Relaxed point defects in PbCa3Sr4S8 (R-3m)

Each is one defect in a periodic cell, named by the atoms that it adds and removes. Nearby atoms may have rearranged, and its site needn't be the most stable one. Unless it was free, the lattice is the bulk crystal's, which may come from another functional.

S in place of one Ca atom (Ca11Pb4S33Sr16, charge -3, atomic moments summing to 0.6 μB), loosely relaxed in r2SCAN+rVV10:
64
Lattice="-8.3329 -4.811 6.7842 0 9.6219 6.7842 -8.3329 4.811 -6.7842" pbc="T T T"
S -6.393 3.524 -4.725
Sr -10.36 5.994 -3.422
Sr -12.492 2.394 -3.309
Sr -8.424 2.364 -3.284
S -8.381 11.944 -1.654
S -6.168 1.223 -1.587
S -2.122 1.244 -1.621
S -10.425 1.267 -1.594
S -12.468 4.831 -1.642
S -4.143 4.789 -1.595
S -10.36 8.456 -1.64
S -6.292 8.467 -1.599
S -8.337 4.856 -1.546
Pb -8.442 0.007 0.016
Ca -4.115 0.013 0.02
Ca -10.455 3.572 0.01
Ca -6.247 3.615 -0.008
Pb -12.47 7.23 0.025
Ca -8.319 7.251 0.023
Ca -10.379 10.863 0.045
S -12.52 2.428 1.584
S -4.151 2.433 1.636
S -10.352 6.017 1.624
S -8.335 9.621 1.635
S -8.321 2.482 1.653
S -6.283 6 1.671
Sr -8.428 -2.323 3.314
Sr -10.472 1.178 3.288
Sr -12.505 4.685 3.287
Sr -12.48 -2.359 3.391
Sr -14.548 1.22 3.387
Sr -6.252 1.188 3.392
Sr -16.635 4.821 3.406
Sr -8.355 4.829 3.402
Sr -4.145 4.83 3.401
Sr -6.24 8.474 3.396
Sr -14.521 8.474 3.478
Sr -10.449 8.457 3.497
S -6.426 -3.155 4.991
S -12.234 6.791 5.005
S -10.339 3.57 5.14
S -6.281 3.659 5.136
S -8.377 0.093 5.166
S -8.278 7.171 5.152
S -4.154 7.224 5.175
S -13.412 8.762 6.015
Pb -16.182 9.577 6.738
Ca -10.368 -1.215 6.773
Ca -6.239 -1.155 6.786
Ca -8.331 2.417 6.782
Pb -12.486 2.454 6.773
Ca -10.363 6.009 6.806
Ca -6.223 6.045 6.812
Ca -14.44 6.281 6.79
S -8.301 -2.321 8.437
S -10.358 1.192 8.445
S -6.298 1.234 8.429
S -8.298 4.802 8.4
S -4.146 4.884 8.437
S -10.451 8.373 8.403
S -6.163 8.413 8.408
S -2.132 8.392 8.443
S -12.47 4.884 8.45
Sr -10.385 3.65 10.214

S in place of one Pb atom (Ca12Pb3S33Sr16, charge +2), loosely relaxed in r2SCAN+rVV10:
64
Lattice="-8.3329 -4.811 6.7842 0 9.6219 6.7842 -8.3329 4.811 -6.7842" pbc="T T T"
S -8.331 4.818 -6.775
Sr -8.335 2.397 -3.372
Sr -10.426 6.017 -3.364
Sr -6.243 6.02 -3.365
S -10.495 1.237 -1.656
S -6.17 1.239 -1.657
S -12.516 4.722 -1.654
S -4.153 4.722 -1.654
S -10.349 8.476 -1.654
S -6.317 8.476 -1.652
S -8.332 4.811 -1.612
S -14.834 1.061 -1.426
S -1.834 1.06 -1.423
S -8.335 12.297 -1.441
Ca -10.414 3.609 0.015
Ca -6.253 3.61 0.018
Ca -2.082 3.599 -0.004
Ca -8.334 7.214 0.015
Ca -6.26 10.839 -0.005
S -12.517 2.391 1.606
S -4.149 2.392 1.604
S -8.335 2.452 1.627
S -10.377 5.99 1.628
S -6.29 5.993 1.63
S -8.333 9.642 1.602
Sr -10.404 1.219 3.391
Sr -6.262 1.217 3.389
Sr -12.483 4.81 3.387
Sr -8.334 4.808 3.389
Sr -4.185 4.807 3.388
Sr 0 4.83 3.406
Sr -10.408 8.408 3.387
Sr -6.262 8.409 3.389
Sr -4.16 12.02 3.394
S -8.334 7.169 5.148
S -8.334 -0.026 5.176
S -10.379 3.632 5.152
S -6.29 3.632 5.152
S -12.516 7.225 5.173
S -4.151 7.226 5.171
Ca -6.252 -1.214 6.78
Pb -12.499 2.406 6.782
Ca -8.334 2.405 6.762
Pb -4.168 2.404 6.782
Ca -10.414 6.015 6.767
Ca -6.254 6.013 6.767
Ca -2.076 6.026 6.78
Ca -12.511 9.622 6.777
Pb -8.333 9.62 6.781
Ca -4.157 9.621 6.778
S -8.334 -2.722 8.19
S -14.844 8.574 8.201
S -1.822 8.574 8.2
S -10.348 1.144 8.434
S -6.32 1.142 8.434
S -8.335 4.806 8.386
S -12.518 4.898 8.429
S -4.151 4.898 8.429
S -10.5 8.389 8.437
S -6.169 8.387 8.436
Sr -6.246 3.608 10.149
Sr -8.334 7.217 10.148
Sr -10.421 3.609 10.151
Sr -4.17 7.211 10.175

S in place of one Pb atom (Ca12Pb3S33Sr16, charge +1, atomic moments summing to 0.7 μB), relaxed in r2SCAN+rVV10:
64
Lattice="-8.3329 -4.811 6.7842 0 9.6219 6.7842 -8.3329 4.811 -6.7842" pbc="T T T"
Sr -12.558 2.365 -3.334
Sr -8.329 9.681 -3.341
S -6.208 1.244 -1.655
S -10.44 1.257 -1.679
S -2.168 1.255 -1.656
S -4.182 4.751 -1.653
S -10.369 8.448 -1.65
S -6.31 8.405 -1.68
S -14.548 1.231 -1.614
S -12.501 4.75 -1.65
S -8.351 4.819 -1.639
S -8.338 11.973 -1.622
Ca -4.218 0.076 -0.076
Ca -14.53 3.584 -0.071
Ca -2.176 3.62 -0.079
Ca -10.365 10.787 -0.077
Ca -10.405 3.596 0.012
Ca -6.27 3.617 0.006
Ca -8.321 7.209 0.01
S -0.273 0.179 0.456
S -1.796 -0.91 1.416
S -0.101 2.037 1.424
S -12.517 2.397 1.601
S -4.164 2.406 1.622
S -8.337 2.462 1.635
S -10.372 5.984 1.627
S -6.302 5.987 1.634
S -8.338 9.638 1.601
Sr -14.538 1.143 3.402
Sr -10.409 1.196 3.379
Sr -6.279 1.208 3.387
Sr -12.492 4.799 3.391
Sr -8.338 4.814 3.402
Sr -4.187 4.836 3.389
Sr -14.607 8.427 3.448
Sr -10.404 8.413 3.391
Sr -6.242 8.415 3.379
Sr -8.262 12.015 3.401
Sr -2.163 1.248 3.514
S -10.369 3.617 5.143
S -8.317 7.17 5.146
S -8.338 -0.025 5.193
S -6.288 3.63 5.151
S -12.486 7.207 5.16
S -4.146 7.235 5.196
Pb -12.493 2.417 6.781
Ca -8.335 2.395 6.786
Pb -4.192 2.42 6.823
Ca -14.592 6.033 6.76
Ca -10.404 6.004 6.778
Ca -6.239 6.019 6.786
Ca -12.525 9.611 6.767
Pb -8.337 9.609 6.783
S -10.355 1.117 8.418
S -6.313 1.116 8.415
S -12.495 4.847 8.406
S -8.316 4.801 8.389
S -4.123 4.909 8.419
S -14.528 8.382 8.412
S -10.446 8.394 8.407
S -6.143 8.407 8.42
Sr -12.492 7.208 10.133
Sr -10.384 3.617 10.201
Sr -8.328 7.184 10.2

Sr in place of one S atom (Ca12Pb4S31Sr17, charge +2), loosely relaxed in r2SCAN+rVV10:
64
Lattice="-8.3329 -4.811 6.7842 0 9.6219 6.7842 -8.3329 4.811 -6.7842" pbc="T T T"
Sr -12.499 2.401 -3.366
Sr -8.364 2.408 -3.356
Sr -4.196 2.407 -3.384
Sr -10.419 5.979 -3.328
Sr -6.237 5.998 -3.342
S -14.548 1.231 -1.609
S -10.475 1.227 -1.599
S -6.217 1.243 -1.606
S -4.094 4.704 -1.581
S -12.514 4.755 -1.606
S -8.322 4.82 -1.568
S -10.391 8.459 -1.644
S -6.427 8.51 -1.638
S -8.364 11.982 -1.644
Ca -12.512 -0.007 0.009
Pb -8.344 0.001 -0.002
Ca -2.038 2.937 -0.023
Ca -14.558 3.587 0.041
Ca -10.421 3.609 0.009
Ca -6.257 3.591 0.014
Pb -12.407 7.22 0.017
Ca -8.445 7.237 0.026
Ca -6.327 10.899 0.022
Pb -8.291 14.329 0.013
Pb -4.699 7.524 0.177
S -12.508 2.405 1.647
S -4.156 2.365 1.613
S -6.389 6.044 1.649
S -8.359 9.633 1.628
S -4.271 9.725 1.65
S -16.641 2.429 1.699
S -8.308 2.475 1.653
S -10.41 5.982 1.674
Sr -10.394 1.179 3.235
Sr -4.106 4.858 3.335
Sr -2.1 8.329 3.324
Sr -6.228 1.19 3.389
Sr -12.492 4.795 3.441
Sr -8.352 4.828 3.399
Sr -0.071 4.848 3.361
Sr -14.564 8.427 3.449
Sr -10.438 8.435 3.425
Sr -6.314 8.449 3.471
S -6.145 3.743 5.008
S -2.158 10.651 4.998
S -8.349 -0.009 5.247
S -10.281 3.575 5.213
S -12.509 7.188 5.21
S -8.359 7.157 5.178
S -4.175 7.216 5.156
Sr -10.452 1.194 6.738
Ca -7.778 2.707 6.758
Ca -10.413 6.022 6.799
Ca -2.111 6.02 6.806
Ca -6.201 6.088 6.786
Ca -4.21 9.538 6.786
S -8.299 4.826 8.398
S -4.184 4.859 8.436
S -10.47 8.353 8.432
S -2.137 8.399 8.434
S -6.269 1.169 8.468
S -14.564 8.418 8.454
S -6.214 8.393 8.45
Sr -8.319 7.196 10.17

Sr in place of one S atom (Ca12Pb4S31Sr17, charge +4), loosely relaxed in r2SCAN+rVV10:
64
Lattice="-8.3329 -4.811 6.7842 0 9.6219 6.7842 -8.3329 4.811 -6.7842" pbc="T T T"
Sr -12.494 2.4 -3.359
Sr -4.197 2.428 -3.384
Sr -6.222 5.979 -3.36
Sr -8.367 2.414 -3.345
Sr -10.412 5.976 -3.329
Sr -8.226 9.558 -3.23
S -10.397 8.488 -1.666
S -8.385 11.974 -1.667
S -14.565 1.238 -1.606
S -10.469 1.232 -1.597
S -6.194 1.258 -1.597
S -12.52 4.774 -1.606
S -8.298 4.848 -1.566
S -4.004 4.73 -1.52
S -6.306 8.45 -1.538
Ca -2.019 2.933 -0.093
Pb -8.347 0.008 -0.008
Ca -14.548 3.587 0.039
Ca -10.415 3.605 -0.002
Ca -6.254 3.595 0.014
Pb -12.394 7.214 0.033
Pb -8.279 14.339 0.032
Ca -8.454 7.216 0.062
Ca -10.443 10.839 0.053
Ca -6.312 10.929 0.061
Pb -4.69 7.52 0.171
S -4.095 2.469 1.617
S -8.352 9.632 1.62
S -12.511 2.412 1.658
S -8.29 2.486 1.651
S -10.41 5.988 1.671
S -6.339 6.047 1.669
S -4.244 9.685 1.669
Sr -10.376 1.178 3.208
Sr -6.213 1.181 3.355
Sr -12.459 4.804 3.422
Sr -8.368 4.825 3.4
Sr -4.198 4.808 3.423
Sr -10.443 8.444 3.437
Sr -2.101 8.446 3.421
Sr -14.551 8.434 3.455
Sr -6.339 8.469 3.486
S -6.145 3.744 4.991
S -2.147 10.664 4.992
S -4.146 7.203 5.101
S -8.356 7.139 5.186
S -12.516 7.166 5.217
S -8.37 0.021 5.282
S -10.269 3.506 5.261
Ca -7.721 2.687 6.689
Sr -10.406 1.194 6.806
Ca -10.41 6.024 6.797
Ca -6.206 6.087 6.789
Ca -4.207 9.545 6.79
Ca -12.499 9.622 6.782
S -8.356 4.716 8.4
S -4.195 4.859 8.425
S -10.466 8.34 8.434
S -6.199 8.389 8.433
S -2.139 8.417 8.427
S -8.346 -2.29 8.496
S -6.361 1.156 8.494
S -14.559 8.426 8.456
Sr -8.298 7.194 10.137

Sr in place of one S atom (Ca12Pb4S31Sr17, charge -2), loosely relaxed in r2SCAN+rVV10:
64
Lattice="-8.3329 -4.811 6.7842 0 9.6219 6.7842 -8.3329 4.811 -6.7842" pbc="T T T"
Sr -8.3 2.386 -3.357
Sr -10.367 5.994 -3.382
Sr -6.228 6.107 -3.25
S -10.355 8.459 -1.671
S -14.489 1.185 -1.612
S -10.436 1.183 -1.582
S -6.166 1.197 -1.637
S -2.062 1.168 -1.602
S -12.47 4.723 -1.625
S -8.398 4.746 -1.588
S -8.334 11.984 -1.594
Pb -5.824 7.686 -0.493
Ca -2.008 3.382 -0.044
Ca -10.393 3.559 0.04
Ca -6.178 3.703 -0.007
Pb -12.457 7.179 0.034
Ca -8.607 7.188 0.044
Ca -6.252 10.708 -0.023
Ca -10.396 10.815 0.024
Ca -14.523 3.575 0.065
Pb -8.264 14.376 0.056
S -12.445 2.348 1.642
S -4.121 2.347 1.628
S -8.278 2.421 1.645
S -10.381 5.906 1.743
S -8.45 9.647 1.688
S -6.135 5.788 1.855
Sr -6.182 8.384 3.218
Sr -10.363 1.165 3.41
Sr -6.203 1.171 3.387
Sr -8.265 4.78 3.409
Sr -12.446 11.981 3.428
Sr -12.401 4.69 3.549
Sr -4.136 4.729 3.506
Sr -14.523 8.309 3.458
Sr -10.398 8.38 3.46
Sr -2 8.464 3.534
S -14.978 4.192 4.349
S -12.283 -0.196 5.192
S -8.264 -0.032 5.212
S -10.131 3.559 5.216
S -6.192 3.607 5.173
S -8.262 7.146 5.153
S -4.144 7.206 5.206
S -12.432 7.176 5.256
Ca -8.056 2.454 6.747
Ca -10.345 5.953 6.837
Ca -6.197 6.023 6.809
Ca -12.474 9.573 6.845
Pb -8.278 9.602 6.775
Ca -4.157 9.589 6.798
Sr -11.572 1.993 7.144
S -6.199 1.206 8.34
S -8.318 -2.396 8.403
S -8.221 4.78 8.444
S -10.387 8.368 8.442
S -2.111 8.375 8.446
S -4.151 4.822 8.461
S -14.501 8.355 8.475
S -6.155 8.363 8.461
S -12.244 4.833 8.56
Sr -8.712 0.228 9.786
Sr -12.456 7.184 10.185
Sr -8.276 7.188 10.196

Sr in place of one S atom (Ca12Pb4S31Sr17, charge +3, atomic moments summing to 0.2 μB), loosely relaxed in r2SCAN+rVV10:
64
Lattice="-8.3329 -4.811 6.7842 0 9.6219 6.7842 -8.3329 4.811 -6.7842" pbc="T T T"
Sr -12.507 2.403 -3.362
Sr -8.363 2.412 -3.352
Sr -4.201 2.407 -3.388
Sr -6.242 5.983 -3.358
Sr -10.418 5.976 -3.333
S -14.559 1.232 -1.607
S -10.474 1.23 -1.604
S -6.211 1.243 -1.605
S -4.058 4.709 -1.558
S -12.518 4.764 -1.607
S -8.318 4.831 -1.566
S -10.395 8.463 -1.646
S -6.399 8.498 -1.607
S -8.368 11.981 -1.646
Ca -2.031 2.929 -0.07
Ca -12.506 -0.002 0.002
Ca -14.559 3.588 0.036
Ca -10.424 3.603 0.005
Ca -6.259 3.588 0.004
Pb -12.406 7.22 0.022
Ca -8.459 7.226 0.042
Ca -6.327 10.919 0.04
Pb -8.293 14.334 0.02
Pb -4.74 7.545 0.102
S -4.129 2.416 1.612
S -8.3 2.48 1.65
S -6.352 6.047 1.647
S -8.361 9.632 1.626
S -4.256 9.688 1.645
S -12.517 2.408 1.652
S -10.41 5.984 1.67
Sr -10.389 1.178 3.219
Sr -6.222 1.183 3.372
Sr -12.477 4.808 3.424
Sr -8.358 4.829 3.397
Sr -4.128 4.841 3.377
Sr -0.034 4.825 3.422
Sr -14.558 8.432 3.448
Sr -10.443 8.433 3.43
Sr -2.099 8.355 3.366
Sr -6.328 8.457 3.473
S -6.138 3.745 4.992
S -2.153 10.644 4.984
S -4.169 7.212 5.136
S -10.278 3.544 5.233
S -12.516 7.182 5.214
S -8.356 7.151 5.178
S -8.378 0.014 5.28
Ca -7.749 2.695 6.713
Sr -10.462 1.206 6.784
Ca -10.411 6.023 6.787
Ca -2.113 6.023 6.818
Ca -6.206 6.082 6.786
Ca -4.208 9.541 6.785
Pb -8.348 9.624 6.777
S -8.329 4.772 8.396
S -4.187 4.862 8.432
S -10.472 8.342 8.431
S -6.211 8.391 8.438
S -2.142 8.401 8.433
S -8.329 -2.342 8.486
S -6.312 1.163 8.479
S -14.562 8.419 8.451
Sr -8.31 7.193 10.155

Sr in place of one S atom (Ca12Pb4S31Sr17, charge +1, atomic moments summing to 0.3 μB), relaxed in r2SCAN+rVV10:
64
Lattice="-8.3329 -4.811 6.7842 0 9.6219 6.7842 -8.3329 4.811 -6.7842" pbc="T T T"
Sr -12.485 2.388 -3.367
Sr -8.334 2.399 -3.358
Sr -4.171 2.427 -3.366
Sr -6.224 5.994 -3.373
Sr -10.398 5.982 -3.34
S -10.367 8.459 -1.655
S -8.349 11.95 -1.652
S -14.544 1.232 -1.617
S -10.457 1.216 -1.607
S -6.194 1.214 -1.616
S -12.513 4.749 -1.618
S -4.107 4.673 -1.61
S -8.304 4.812 -1.576
Ca -2.022 3.094 -0.054
Ca -14.564 3.588 0.041
Ca -10.399 3.604 0.003
Ca -6.242 3.573 0.02
Pb -12.399 7.217 0.019
Ca -8.364 7.256 0.014
Ca -10.424 10.819 0.025
Ca -6.303 10.815 0.014
Pb -8.29 14.333 0.02
Pb -5.113 7.765 0.344
S -12.487 2.388 1.604
S -8.313 2.436 1.649
S -4.124 2.375 1.617
S -10.372 5.983 1.648
S -8.387 9.644 1.644
S -6.376 5.81 1.747
Sr -10.398 1.186 3.259
Sr -6.229 1.193 3.393
Sr -12.481 4.78 3.413
Sr -8.36 4.796 3.416
Sr -4.155 4.815 3.398
Sr -14.555 8.405 3.446
Sr -10.419 8.409 3.426
Sr -6.277 8.429 3.416
Sr -2.084 8.4 3.407
S -14.775 3.703 4.849
S -6.163 3.696 5.066
S -2.121 10.7 5.072
S -10.269 3.616 5.173
S -12.492 7.173 5.206
S -8.319 7.154 5.168
S -4.159 7.205 5.176
S -8.44 0.056 5.319
Ca -7.863 2.607 6.724
Sr -10.827 1.434 6.777
Ca -10.385 6.016 6.806
Ca -6.202 6.058 6.796
Ca -12.495 9.594 6.788
Pb -8.33 9.613 6.775
Ca -4.186 9.551 6.796
S -8.322 -2.414 8.43
S -6.249 1.186 8.429
S -8.29 4.78 8.401
S -4.17 4.848 8.442
S -14.541 8.379 8.433
S -10.437 8.379 8.433
S -2.125 8.389 8.442
S -12.378 5.014 8.54
S -6.206 8.387 8.464
Sr -8.416 0.037 10.062
Sr -8.321 7.193 10.178

Sr in place of one S atom (Ca12Pb4S31Sr17, charge -1, atomic moments summing to 0.5 μB), loosely relaxed in r2SCAN+rVV10:
64
Lattice="-8.3329 -4.811 6.7842 0 9.6219 6.7842 -8.3329 4.811 -6.7842" pbc="T T T"
Sr -10.364 5.983 -3.381
Sr -8.297 2.398 -3.349
Sr -6.194 6.107 -3.252
S -10.35 8.464 -1.675
S -14.492 1.184 -1.613
S -10.434 1.2 -1.58
S -6.155 1.196 -1.647
S -2.061 1.159 -1.615
S -12.461 4.727 -1.619
S -8.357 4.781 -1.568
S -8.35 11.988 -1.602
Pb -5.866 7.648 -0.327
Ca -14.526 3.569 0.048
Ca -10.381 3.556 0.029
Ca -6.165 3.656 0.001
Pb -12.488 7.183 0.03
Ca -10.411 10.828 0.034
Ca -6.282 10.756 -0.017
Ca -8.678 7.205 0.066
Pb -8.267 14.374 0.057
S -12.438 2.361 1.642
S -8.273 2.42 1.643
S -4.089 2.368 1.624
S -10.372 5.922 1.736
S -8.458 9.665 1.691
S -6.144 5.751 1.856
Sr -6.198 8.378 3.232
Sr -10.344 1.145 3.386
Sr -6.187 1.168 3.378
Sr -12.384 4.762 3.449
Sr -8.272 4.766 3.422
Sr -12.453 11.985 3.425
Sr -4.149 4.727 3.537
Sr -14.536 8.325 3.454
Sr -10.399 8.404 3.469
Sr -2.027 8.465 3.532
S -14.872 4.194 4.437
S -8.266 7.142 5.146
S -12.276 -0.186 5.188
S -8.254 -0.038 5.189
S -10.222 3.562 5.19
S -6.207 3.604 5.17
S -12.439 7.185 5.245
S -4.156 7.209 5.212
Ca -10.31 -1.443 6.718
Ca -8.07 2.431 6.719
Ca -10.34 5.978 6.82
Ca -6.203 6.016 6.809
Ca -12.473 9.579 6.84
Pb -8.27 9.601 6.769
Ca -4.149 9.589 6.797
Sr -11.546 1.964 7.151
S -6.211 1.201 8.341
S -8.305 -2.39 8.425
S -8.255 4.745 8.422
S -10.383 8.362 8.429
S -12.263 4.812 8.492
S -4.158 4.819 8.46
S -14.496 8.372 8.483
S -6.158 8.36 8.453
S -2.109 8.379 8.452
Sr -8.652 0.19 9.842
Sr -12.443 7.171 10.174
Sr -8.276 7.17 10.186

Sr in place of one S atom (Ca12Pb4S31Sr17, charge -3, atomic moments summing to 0.2 μB), relaxed in r2SCAN+rVV10:
64
Lattice="-8.3329 -4.811 6.7842 0 9.6219 6.7842 -8.3329 4.811 -6.7842" pbc="T T T"
Sr -8.303 2.381 -3.358
Sr -10.381 5.996 -3.385
Sr -6.238 6.107 -3.275
S -10.341 8.457 -1.668
S -14.483 1.182 -1.605
S -10.445 1.181 -1.586
S -6.172 1.196 -1.642
S -2.056 1.167 -1.595
S -3.97 4.622 -1.59
S -12.47 4.717 -1.617
S -8.397 4.739 -1.59
S -8.346 11.988 -1.588
Pb -5.796 7.712 -0.567
Ca -2.026 3.386 -0.042
Ca -10.392 3.555 0.039
Ca -6.167 3.686 0.005
Pb -12.466 7.181 0.023
Ca -6.243 10.712 -0.03
Ca -10.4 10.811 0.023
Pb -8.274 14.379 0.044
Ca -14.532 3.576 0.068
Ca -8.592 7.166 0.065
S -12.438 2.346 1.643
S -4.133 2.32 1.63
S -8.285 2.418 1.646
S -12.479 9.627 1.682
S -8.436 9.64 1.687
S -6.146 5.793 1.838
S -10.378 5.892 1.756
Sr -6.163 8.374 3.225
Sr -10.357 1.162 3.434
Sr -6.206 1.173 3.396
Sr -8.251 4.766 3.425
Sr -12.46 11.987 3.419
Sr -4.158 4.712 3.504
Sr -14.538 8.306 3.452
Sr -10.395 8.375 3.455
Sr -12.39 4.683 3.566
S -14.985 4.244 4.306
S -8.263 7.15 5.147
S -8.263 -0.032 5.225
S -10.138 3.558 5.227
S -6.184 3.611 5.182
S -4.133 7.202 5.208
S -12.423 7.182 5.255
Ca -8.064 2.468 6.751
Ca -10.329 5.945 6.847
Ca -6.192 6.021 6.806
Pb -8.268 9.595 6.78
Ca -4.15 9.588 6.791
Ca -12.476 9.568 6.852
Sr -11.598 1.985 7.191
S -6.183 1.208 8.326
S -8.325 -2.396 8.401
S -8.2 4.817 8.445
S -10.386 8.374 8.443
S -14.498 8.351 8.486
S -6.16 8.367 8.455
S -2.106 8.37 8.45
S -12.254 4.839 8.558
Sr -8.744 0.248 9.757
Sr -12.442 7.178 10.198
Sr -8.276 7.188 10.207
Sr -10.321 3.681 10.302

Ca in place of one S atom (Ca13Pb4S31Sr16, charge +2), loosely relaxed in r2SCAN+rVV10:
64
Lattice="-8.3329 -4.811 6.7842 0 9.6219 6.7842 -8.3329 4.811 -6.7842" pbc="T T T"
Sr -12.499 2.402 -3.367
Sr -8.361 2.41 -3.359
Sr -4.188 2.409 -3.373
Sr -10.416 5.972 -3.329
Sr -6.233 6 -3.337
S -10.385 8.467 -1.668
S -8.365 11.974 -1.668
S -14.55 1.242 -1.606
S -10.473 1.227 -1.598
S -6.213 1.249 -1.605
S -4.062 4.722 -1.563
S -12.523 4.754 -1.603
S -8.314 4.817 -1.565
S -6.404 8.5 -1.629
Ca -2.045 3.015 0.008
Ca -10.42 3.615 0.007
Ca -6.252 3.589 0.022
Pb -12.405 7.227 0.016
Ca -8.439 7.242 0.017
Ca -6.326 10.895 0.017
Pb -8.296 14.335 0.015
Ca -14.562 3.591 0.053
Pb -4.653 7.497 0.215
S -12.506 2.406 1.644
S -4.167 2.351 1.627
S -8.358 9.633 1.625
S -16.635 2.404 1.699
S -8.304 2.478 1.652
S -14.574 5.985 1.689
S -10.399 5.98 1.678
S -6.389 6.045 1.657
S -4.269 9.724 1.657
Sr -10.389 1.18 3.21
Sr -4.112 4.849 3.315
Sr -8.323 -2.414 3.405
Sr -6.238 1.192 3.403
Sr -12.487 4.795 3.447
Sr -8.351 4.821 3.409
Sr -14.555 8.433 3.45
Sr -10.439 8.434 3.42
Sr -6.318 8.455 3.475
S -6.155 3.731 5.031
S -2.148 10.675 5.03
S -4.169 7.215 5.137
S -10.284 3.55 5.222
S -12.502 7.189 5.214
S -8.36 7.154 5.179
S -8.408 0.036 5.307
Ca -10.503 1.241 6.591
Ca -7.822 2.671 6.788
Ca -10.409 6.02 6.806
Ca -2.106 6.02 6.792
Ca -6.199 6.083 6.788
Ca -4.203 9.541 6.789
Ca -12.515 9.614 6.792
Pb -8.337 9.622 6.781
S -8.292 4.84 8.408
S -4.177 4.864 8.432
S -10.467 8.351 8.433
S -2.136 8.393 8.431
S -14.553 8.414 8.461
S -6.219 8.397 8.458
Sr -8.394 0.032 10.109
Sr -10.427 3.536 10.095

Ca in place of one S atom (Ca13Pb4S31Sr16, charge +4), loosely relaxed in r2SCAN+rVV10:
64
Lattice="-8.3329 -4.811 6.7842 0 9.6219 6.7842 -8.3329 4.811 -6.7842" pbc="T T T"
Sr -12.503 2.403 -3.365
Sr -8.376 2.416 -3.356
Sr -4.201 2.415 -3.391
Sr -6.224 5.974 -3.364
Sr -10.417 5.977 -3.328
Sr -8.202 9.543 -3.238
S -14.578 1.248 -1.613
S -10.475 1.235 -1.599
S -6.204 1.263 -1.598
S -4.057 4.721 -1.586
S -12.539 4.778 -1.614
S -8.306 4.847 -1.569
S -6.258 8.422 -1.495
Ca -1.998 2.971 -0.053
Ca -14.549 3.586 0.048
Ca -10.425 3.623 -0.019
Ca -6.26 3.601 0.004
Pb -12.406 7.216 0.035
Pb -8.283 14.335 0.032
Ca -8.455 7.219 0.058
Ca -6.319 10.924 0.055
Pb -4.657 7.495 0.265
S -12.517 2.411 1.635
S -8.284 2.496 1.631
S -4.109 2.467 1.616
S -8.357 9.631 1.619
S -10.409 5.99 1.668
S -6.354 6.056 1.676
S -4.261 9.687 1.672
Sr -10.374 1.175 3.107
Sr -6.224 1.194 3.36
Sr -12.458 4.801 3.417
Sr -8.363 4.829 3.394
Sr -4.204 4.809 3.426
Sr -10.45 8.446 3.43
Sr -2.104 8.441 3.418
Sr -14.554 8.436 3.452
Sr -6.353 8.472 3.5
S -6.171 3.728 5.02
S -2.152 10.684 5.011
S -2.056 3.682 5.11
S -4.156 7.207 5.103
S -0.053 7.153 5.108
S -10.284 3.537 5.215
S -8.365 7.14 5.185
S -12.522 7.165 5.213
S -8.43 0.043 5.346
Ca -10.538 1.247 6.411
Ca -7.774 2.652 6.725
Ca -10.417 6.025 6.789
Ca -2.114 6.029 6.83
Ca -6.217 6.083 6.793
Ca -12.519 9.616 6.761
Pb -8.344 9.624 6.758
Ca -4.211 9.552 6.79
S -8.361 4.733 8.403
S -4.199 4.862 8.422
S -10.476 8.327 8.416
S -14.561 8.418 8.45
S -6.216 8.398 8.441
S -2.147 8.42 8.423
S -8.325 -2.326 8.508
S -6.325 1.156 8.501
Sr -8.315 7.194 10.143

Ca in place of one S atom (Ca13Pb4S31Sr16, charge -2), loosely relaxed in r2SCAN+rVV10:
64
Lattice="-8.3329 -4.811 6.7842 0 9.6219 6.7842 -8.3329 4.811 -6.7842" pbc="T T T"
Sr -6.249 5.981 -3.353
Sr -4.143 2.516 -3.286
Sr -10.39 6.017 -3.344
S -6.619 8.406 -1.979
S -10.407 8.47 -1.662
S -8.368 11.952 -1.671
S -14.518 1.217 -1.621
S -10.464 1.204 -1.599
S -6.194 1.22 -1.637
S -12.504 4.735 -1.618
S -8.35 4.767 -1.593
S -4.084 4.75 -1.561
Ca -2.023 3.245 -0.01
Ca -10.405 3.599 0.038
Ca -6.25 3.572 0.017
Pb -12.394 7.222 0.022
Ca -8.269 7.267 0.013
Ca -6.299 10.794 0.025
Pb -8.301 14.354 0.014
Ca -14.555 3.579 0.06
Pb -4.95 8.095 0.399
S -4.156 2.321 1.611
S -12.483 2.361 1.635
S -8.324 2.394 1.63
S -6.425 5.751 1.621
S -10.4 5.944 1.693
S -14.516 5.962 1.667
S -8.451 9.659 1.657
Sr -10.36 1.171 3.317
Sr -4.166 4.886 3.259
Sr -6.213 8.418 3.314
Sr -2.118 8.407 3.34
Sr -6.234 1.206 3.403
Sr -8.311 4.798 3.396
Sr -14.562 8.373 3.438
Sr -10.416 8.375 3.421
Sr -12.478 12.004 3.411
Sr -8.336 12.001 3.417
Sr -12.516 4.668 3.601
S -6.139 3.683 5.094
S -2.09 10.739 5.132
S -10.116 3.512 5.151
S -8.318 7.144 5.153
S -12.496 7.189 5.203
S -4.171 7.21 5.178
S -8.396 0.017 5.279
Ca -7.927 2.514 6.744
Ca -11.012 1.578 6.801
Ca -10.413 5.952 6.798
Ca -6.206 6.039 6.769
Ca -2.094 6.005 6.777
Ca -12.49 9.564 6.817
Pb -8.312 9.601 6.76
Ca -4.181 9.567 6.768
S -8.31 -2.458 8.392
S -8.258 4.788 8.392
S -4.174 4.848 8.449
S -10.397 8.394 8.425
S -2.129 8.393 8.44
S -14.534 8.373 8.458
S -6.2 8.379 8.471
S -12.293 5.221 8.657
Sr -8.469 0.061 9.992
Sr -8.325 7.173 10.188
